Relaxed crystal structures

Y3RuSb6 (R-3m), relaxed in r2SCAN+rVV10:
{"group": "R-3m", "cell": {"a": 4.418, "c": 48.737}, "sites": [["Y", "3a", 0, 0, 0], ["Y", "6c", 0, 0, 0.2608], ["Ru", "3b", 0, 0, 0.5], ["Sb", "6c", 0, 0, 0.1867], ["Sb", "6c", 0, 0, 0.3692], ["Sb", "6c", 0, 0, 0.4425]]}

Y3RuSb6 (Pmmn), relaxed in r2SCAN+rVV10:
{"group": "Pmmn", "origin": 2, "cell": {"a": 13.083, "b": 4.265, "c": 9.341}, "sites": [["Ru", "2a", 0.25, 0.25, 0.5117], ["Sb", "2a", 0.25, 0.25, -0.0092], ["Sb", "4f", 0.5835, 0.25, 0.0104], ["Y", "4f", 0.087, 0.25, 0.2529], ["Y", "2b", 0.25, 0.75, 0.727], ["Sb", "4f", 0.0634, 0.25, 0.5993], ["Sb", "2b", 0.25, 0.75, 0.3546]]}

Y3RuSb6 (P21), relaxed in r2SCAN+rVV10:
{"group": "P2_1", "cell": {"a": 6.244, "b": 6.145, "c": 56.526, "beta": 91.32}, "sites": [["Ru", "2a", 0.1311, 0.5024, 0.0296], ["Ru", "2a", 0.6303, 0.5021, 0.0294], ["Ru", "2a", 0.8898, 0, 0.0881], ["Ru", "2a", 0.3918, 0.0028, 0.0889], ["Sb", "2a", 0.8773, 0.1861, 0.0126], ["Sb", "2a", 0.3774, 0.1851, 0.013], ["Sb", "2a", 0.8839, 0.8202, 0.0456], ["Sb", "2a", 0.3844, 0.8197, 0.0461], ["Sb", "2a", 0.1391, 0.3136, 0.0717], ["Sb", "2a", 0.6393, 0.3131, 0.0715], ["Sb", "2a", 0.1458, 0.6856, 0.1026], ["Sb", "2a", 0.6484, 0.682, 0.1029], ["Sb", "2a", 0.8775, 0.127, 0.1335], ["Sb", "2a", 0.3761, 0.1303, 0.1364], ["Sb", "2a", 0.7683, 0.703, 0.1537], ["Sb", "2a", 0.2623, 0.5686, 0.1515], ["Y", "2a", -0.0495, 0.4125, 0.1985], ["Y", "2a", 0.4466, 0.8974, 0.1969], ["Sb", "2a", -0.0493, 0.9157, 0.1998], ["Sb", "2a", 0.4524, 0.3919, 0.2011], ["Y", "2a", -0.0522, 0.8989, 0.2544], ["Y", "2a", 0.4488, 0.4025, 0.2547], ["Sb", "2a", -0.0508, 0.4004, 0.2535], ["Sb", "2a", 0.448, 0.9017, 0.2529], ["Y", "2a", -0.0401, 0.4009, 0.3083], ["Y", "2a", 0.4596, 0.9012, 0.3081], ["Sb", "2a", -0.0403, 0.9009, 0.3087], ["Sb", "2a", 0.4602, 0.401, 0.309], ["Y", "2a", -0.0288, 0.9005, 0.3633], ["Y", "2a", 0.4713, 0.4009, 0.3634], ["Sb", "2a", -0.0287, 0.4007, 0.3632], ["Sb", "2a", 0.4711, 0.9007, 0.3631], ["Y", "2a", -0.0173, 0.4006, 0.4179], ["Y", "2a", 0.4827, 0.9006, 0.4178], ["Sb", "2a", -0.0173, 0.9007, 0.418], ["Sb", "2a", 0.4828, 0.4005, 0.4181], ["Y", "2a", -0.0057, 0.9006, 0.4727], ["Y", "2a", 0.4943, 0.4005, 0.4727], ["Sb", "2a", -0.0058, 0.4007, 0.4726], ["Sb", "2a", 0.4942, 0.9004, 0.4726]]}

Y3RuSb6 (Pbcm), relaxed in r2SCAN+rVV10:
{"group": "Pbcm", "cell": {"a": 27.668, "b": 6.137, "c": 6.073}, "sites": [["Ru", "4c", 0.9537, 0.25, 0], ["Sb", "4d", 0.0266, 0.1012, 0.25], ["Sb", "4d", 0.1015, 0.4871, 0.25], ["Y", "4d", 0.1382, 0.0001, 0.25], ["Sb", "4c", 0.226, 0.25, 0], ["Y", "4d", 0.3196, 0.5003, 0.25], ["Sb", "4d", 0.3392, 0.0002, 0.25], ["Y", "4d", 0.4481, 0.0001, 0.25], ["Sb", "4d", 0.4395, 0.5004, 0.25], ["Sb", "4c", 0.7752, 0.25, 0]]}

Y2Sb3 (P4/nmm), no spin, relaxed in r2SCAN+rVV10:
{"group": "P4/nmm", "origin": 2, "cell": {"a": 4.382, "c": 14.737}, "sites": [["Sb", "2a", 0.75, 0.25, 0], ["Y", "2c", 0.25, 0.25, 0.1725], ["Sb", "2c", 0.25, 0.25, 0.8053], ["Y", "2c", 0.25, 0.25, 0.5992], ["Sb", "2c", 0.25, 0.25, 0.3904]]}

Y3RuSb6 (P1), relaxed in r2SCAN+rVV10:
{"group": "P1", "cell": {"a": 6.247, "b": 6.149, "c": 57.127, "alpha": 89.14, "beta": 91.58, "gamma": 90.11}, "sites": [["Ru", "1a", 0.125, 0.505, 0.0298], ["Ru", "1a", 0.6241, 0.5038, 0.0284], ["Ru", "1a", 0.8768, -0.0117, 0.0874], ["Ru", "1a", 0.4014, -0.0117, 0.0874], ["Ru", "1a", 0.8609, 0.0115, 0.9708], ["Ru", "1a", 0.359, 0.0132, 0.9706], ["Ru", "1a", 0.0952, 0.5199, 0.9127], ["Ru", "1a", 0.5958, 0.5195, 0.9127], ["Sb", "1a", 0.8709, 0.1929, 0.0123], ["Sb", "1a", 0.3693, 0.1925, 0.0123], ["Sb", "1a", 0.8774, 0.8217, 0.045], ["Sb", "1a", 0.3803, 0.8218, 0.045], ["Sb", "1a", 0.1354, 0.2963, 0.0715], ["Sb", "1a", 0.6348, 0.3036, 0.0688], ["Sb", "1a", 0.1417, 0.6807, 0.0995], ["Sb", "1a", 0.6417, 0.6508, 0.0999], ["Sb", "1a", 0.1142, 0.6928, 0.9874], ["Sb", "1a", 0.6133, 0.6936, 0.9868], ["Sb", "1a", 0.106, 0.3323, 0.9546], ["Sb", "1a", 0.6062, 0.3307, 0.9544], ["Sb", "1a", 0.8498, 0.8299, 0.9291], ["Sb", "1a", 0.3499, 0.8315, 0.9287], ["Sb", "1a", 0.8413, 0.2061, 0.8985], ["Sb", "1a", 0.3414, 0.2066, 0.8968], ["Sb", "1a", 0.1014, 0.6608, 0.8675], ["Sb", "1a", 0.5622, 0.6622, 0.8676], ["Sb", "1a", 0.3345, 0.2702, 0.8459], ["Sb", "1a", 0.8273, 0.0508, 0.8514], ["Sb", "1a", 0.3796, 0.9358, 0.791], ["Sb", "1a", 0.8363, 0.95, 0.7945], ["Sb", "1a", 0.3371, 0.466, 0.795], ["Sb", "1a", 0.8758, 0.4233, 0.7904], ["Sb", "1a", 0.6504, 0.0665, 0.1331], ["Sb", "1a", 0.1539, 0.5423, 0.1471], ["Y", "1a", 0.1524, 0.0498, 0.1406], ["Y", "1a", 0.6548, 0.5511, 0.1507], ["Y", "1a", 0.6668, 0.0549, 0.1996], ["Y", "1a", 0.1672, 0.5623, 0.2013], ["Sb", "1a", 0.1661, 0.061, 0.1967], ["Sb", "1a", 0.6674, 0.5559, 0.202], ["Y", "1a", 0.1802, 0.052, 0.2532], ["Y", "1a", 0.6807, 0.5513, 0.2555], ["Sb", "1a", 0.6801, 0.0517, 0.253], ["Sb", "1a", 0.1804, 0.552, 0.2542], ["Y", "1a", 0.6938, 0.0445, 0.3079], ["Y", "1a", 0.1939, 0.5446, 0.3083], ["Sb", "1a", 0.1936, 0.0447, 0.3073], ["Sb", "1a", 0.6939, 0.5444, 0.3085], ["Y", "1a", 0.2072, 0.0372, 0.3618], ["Y", "1a", 0.7074, 0.537, 0.3624], ["Sb", "1a", 0.7072, 0.0371, 0.3619], ["Sb", "1a", 0.2073, 0.5371, 0.3621], ["Y", "1a", 0.7208, 0.0297, 0.4161], ["Y", "1a", 0.2208, 0.5297, 0.4162], ["Sb", "1a", 0.2207, 0.0298, 0.416], ["Sb", "1a", 0.7208, 0.5297, 0.4162], ["Y", "1a", 0.2343, 0.0223, 0.4701], ["Y", "1a", 0.7343, 0.5222, 0.4702], ["Sb", "1a", 0.7343, 0.0223, 0.4702], ["Sb", "1a", 0.2343, 0.5223, 0.4703], ["Y", "1a", 0.7479, 0.0148, 0.5242], ["Y", "1a", 0.2479, 0.5149, 0.5242], ["Sb", "1a", 0.2479, 0.0149, 0.5243], ["Sb", "1a", 0.7479, 0.5149, 0.5244], ["Y", "1a", 0.2615, 0.0076, 0.5782], ["Y", "1a", 0.7615, 0.5075, 0.5782], ["Sb", "1a", 0.7614, 0.0075, 0.5785], ["Sb", "1a", 0.2613, 0.5076, 0.5785], ["Y", "1a", 0.7743, 0.001, 0.6322], ["Y", "1a", 0.2743, 0.501, 0.6322], ["Sb", "1a", 0.2746, 0.0009, 0.6325], ["Sb", "1a", 0.7745, 0.5007, 0.6326], ["Y", "1a", 0.2869, -0.0048, 0.6859], ["Y", "1a", 0.787, 0.4948, 0.6858], ["Sb", "1a", 0.787, -0.0055, 0.6868], ["Sb", "1a", 0.2869, 0.4952, 0.6869], ["Y", "1a", 0.7691, 0.015, 0.7405], ["Y", "1a", 0.2702, 0.5146, 0.7405], ["Sb", "1a", 0.2694, 0.0148, 0.7414], ["Sb", "1a", 0.7701, 0.5141, 0.7414]]}

Y3RuSb6 (P21/c), relaxed in r2SCAN+rVV10:
{"group": "P2_1/c", "cell": {"a": 55.25, "b": 6.389, "c": 6.414, "beta": 90.28}, "sites": [["Y", "4e", 0.0278, 0, 0.2511], ["Y", "4e", 0.0833, 0, 0.7533], ["Y", "4e", 0.1389, 0, 0.2555], ["Y", "4e", 0.1944, 0, 0.7576], ["Y", "4e", 0.2503, 0.5004, 0.7599], ["Y", "4e", 0.3048, 0.0007, 0.7616], ["Ru", "4e", 0.4224, 0.0078, 0.1678], ["Ru", "4e", 0.4739, 0.5024, 0.891], ["Sb", "4e", 0.0277, 0, 0.7511], ["Sb", "4e", 0.0833, 0, 0.2534], ["Sb", "4e", 0.1387, 0.0001, 0.7556], ["Sb", "4e", 0.1944, 0.5001, 0.7578], ["Sb", "4e", 0.2495, 0.0006, 0.7596], ["Sb", "4e", 0.306, 0.5011, 0.7622], ["Sb", "4e", 0.3623, 0.5113, 0.1702], ["Sb", "4e", 0.3752, 0.549, 0.7303], ["Sb", "4e", 0.409, 0.1273, 0.8015], ["Sb", "4e", 0.4312, 0.6481, 0.0211], ["Sb", "4e", 0.4629, 0.1422, 0.0278], ["Sb", "4e", 0.4846, 0.6366, 0.2529]]}

RuSb2 (Pa-3), relaxed in r2SCAN+rVV10:
{"group": "Pa-3", "cell": {"a": 6.421}, "sites": [["Ru", "4a", 0, 0, 0], ["Sb", "8c", 0.3676, 0.3676, 0.3676]]}

Y3RuSb6 (P21/c), relaxed in r2SCAN+rVV10:
{"group": "P2_1/c", "cell": {"a": 55.232, "b": 6.251, "c": 6.248, "beta": 93.69}, "sites": [["Y", "4e", 0.028, 0, 0.2659], ["Y", "4e", 0.084, 0, 0.7979], ["Y", "4e", 0.1399, 0, 0.3297], ["Y", "4e", 0.1961, 0.0001, 0.8617], ["Y", "4e", 0.2517, -0.0001, 0.3932], ["Y", "4e", 0.3082, 0.0035, 0.9226], ["Ru", "4e", 0.389, 0.501, 0.9347], ["Ru", "4e", 0.4503, 0.4996, 0.4717], ["Sb", "4e", 0.028, 0, 0.766], ["Sb", "4e", 0.0839, 0, 0.2978], ["Sb", "4e", 0.1399, -0.0001, 0.8298], ["Sb", "4e", 0.1957, 0, 0.3613], ["Sb", "4e", 0.2519, -0.0001, 0.8934], ["Sb", "4e", 0.3072, 0.503, 0.9197], ["Sb", "4e", 0.3616, 0.1748, 0.7435], ["Sb", "4e", 0.3618, 0.6738, 0.5914], ["Sb", "4e", 0.418, 0.2494, 0.1959], ["Sb", "4e", 0.4181, 0.7485, 0.2079], ["Sb", "4e", 0.4734, 0.1629, 0.3226], ["Sb", "4e", 0.4734, 0.6631, 0.1472]]}
